Relaxed surfaces of SrTiO3 (R3c)

Miller indices refer to the conventional cell with roughly a = 5.5 Å, c = 13.5 Å. A slab's termination, or an adsorbate's site, needn't be the most stable one. Unless it was free, the lattice is the bulk crystal's, which may come from another functional.

A (11-23) slab (30 O, 10 Sr and 10 Ti atoms), relaxed in r2SCAN with the first 16 atoms held:
50
Lattice="5.5301 0 0 2.765 9.1706 0 0 0 27.2744" pbc="T T F"
Ti 2.749 4.173 11.816
Sr 2.765 0.834 12.416
O 5.591 0.911 12.502
O 6.921 5.319 12.5
O 4.156 5.417 12.546
Ti 5.514 6.674 12.995
O 7.028 7.886 13.544
O 2.826 3.219 13.59
Sr 5.53 3.335 13.595
O 4.263 7.981 13.588
Ti 5.514 0.005 14.174
Sr 2.765 5.836 14.774
O 1.391 1.249 14.905
O 4.156 1.151 14.858
O 5.591 5.913 14.86
Ti 2.749 2.506 15.353
O 2.758 4.594 7.413
O 2.782 0.328 7.829
Sr 0.039 0.113 7.873
Ti 2.818 5.978 8.445
O 4.278 7.077 8.587
O 7 7.211 8.636
O 5.572 2.371 8.846
Sr 2.788 2.599 8.831
Ti 5.55 8.448 9.291
O 1.334 0.283 10.106
O 2.809 5.157 10.103
O 4.158 0.397 10.153
Sr 5.548 5.062 10.187
Ti 5.529 1.719 10.565
O 1.491 2.932 11.113
O 4.233 3.025 11.159
O 5.589 7.344 11.166
Sr 2.771 7.605 11.348
O 4.224 3.7 15.884
O 1.493 3.776 15.92
O 2.809 8.181 15.92
Sr 5.54 8.213 15.961
Ti 5.52 4.946 16.782
Sr 5.536 1.671 17.076
O 2.81 1.71 17.206
O 4.082 6.137 17.321
O 6.962 6.218 17.329
Ti 2.774 7.519 17.616
O 5.596 3.881 18.2
O 4.122 8.755 18.277
O 7.059 8.816 18.312
Sr 2.74 3.977 18.375
Ti 2.794 0.655 18.738
O 2.749 1.96 19.852

A (01-12) slab (18 O, 6 Sr and 6 Ti atoms), relaxed in r2SCAN with the first 10 atoms held:
30
Lattice="5.53 0 0 0 5.5301 0 0 0 25.2945" pbc="T T F"
Sr 0 0 11.61
Sr 2.765 2.765 11.61
O 2.872 0.061 11.655
O 5.424 2.826 11.655
O 1.435 1.498 13.534
O 1.33 4.263 13.534
Ti 0 2.749 13.554
Ti 2.765 5.514 13.554
O 4.202 1.391 13.684
O 4.093 4.156 13.684
O 2.686 0.044 7.726
O 0.08 2.809 7.726
Sr 0.032 0.033 7.922
Sr 2.733 2.798 7.922
Ti 2.771 0.025 9.635
O 4.133 1.438 9.607
Ti 5.524 2.79 9.635
O 4.162 4.203 9.607
O 1.366 1.408 9.722
O 1.399 4.173 9.722
O 2.672 0.067 15.54
O 0.093 2.832 15.54
Sr 2.774 2.763 15.668
Sr 5.521 5.528 15.668
O 4.165 1.482 17.419
Ti 0.018 2.718 17.38
O 4.13 4.247 17.419
Ti 2.747 5.483 17.38
O 1.387 1.493 17.52
O 1.378 4.258 17.52
